Crystal record: Mo7Ni (Im-3m)

Mo7Ni was modelled from V7Ni (Im-3m; itself a constructed crystal) by replacing V by Ta, then replacing Ta by Mo.

How was it computed?
The geometry is from PBEsol (our DFT code, 420 eV cutoff) under symmetry constraints. Values from the hybrid HSE06 (our DFT code), the machine-learned potential PET-OMat-S and r2SCAN (GPAW) follow a separate relaxation.

Computing times, on virtual CPUs of a shared AMD EPYC server
Method | k-points | One run
PBEsol (our DFT code) | 8×8×8 | 20 s on 1 CPU
r2SCAN (GPAW) | 8×8×8 | not given
TASK (VASP) | 8×8×8 | not given
HSE06 (our DFT code) | 7×7×7 | 43 s on 6 CPUs
PET-OMat-S | n/a | under 1 s on 1 CPU
One run is the wall time to compute the 8-atom cell from scratch, at fixed geometry with those k-points, plus any analysis of its bands, orbitals and charges, which differs between methods.

The properties listed below are for a state with no moment on Ni. HSE06 tends to make a metal's bands too wide and its moments too large, so a GGA is often nearer to measurement. The density of states is a broadened average over interpolated bands, and can be 20% or more from the value at the Fermi level itself.

Where are the atoms?
The crystal is cubic (Im-3m). Its primitive cell in extended XYZ format, in Å:
8
Lattice="-5.3557 0 0 1.7852 -5.0494 0 1.7852 2.5247 4.3729" pbc="T T T"
Mo 1.785 -1.262 2.186
Mo -1.785 1.262 2.186
Mo -1.785 -2.525 0
Mo -0.893 -1.262 2.186
Mo -2.678 0 0
Mo 0.893 1.262 2.186
Mo 0.893 -2.525 0
Ni 0 0 0

What does the calculation predict?
Property | PBEsol | HSE06 | PET-OMat-S | r2SCAN
Formation energy (eV/atom) | 0.091 | 0.141 | 0.087 | 0.107
Volume per atom (Å³) | 14.78 | 14.88 | 15.21 | 15.11
Bulk modulus (GPa) | 270 | n/a | 236 | n/a
Density of states at E_F (states/eV per atom) | 0.89 | 0.60 | n/a | 0.80
Shear modulus (GPa) | 109 | n/a | 93 | n/a
Debye temperature from elasticity (K) | 443 | n/a | 412 | n/a

It has no band gap in PBEsol, and the states at the Fermi level are mainly Mo d. It has none in HSE06 either.

What is known of its stability?
At 0 K, PBEsol finds it unstable, with imaginary vibration at the zone centre (down to 65i cm⁻¹), though HSE06 finds no imaginary vibration at the zone centre. In PBEsol it is unstable against its elements.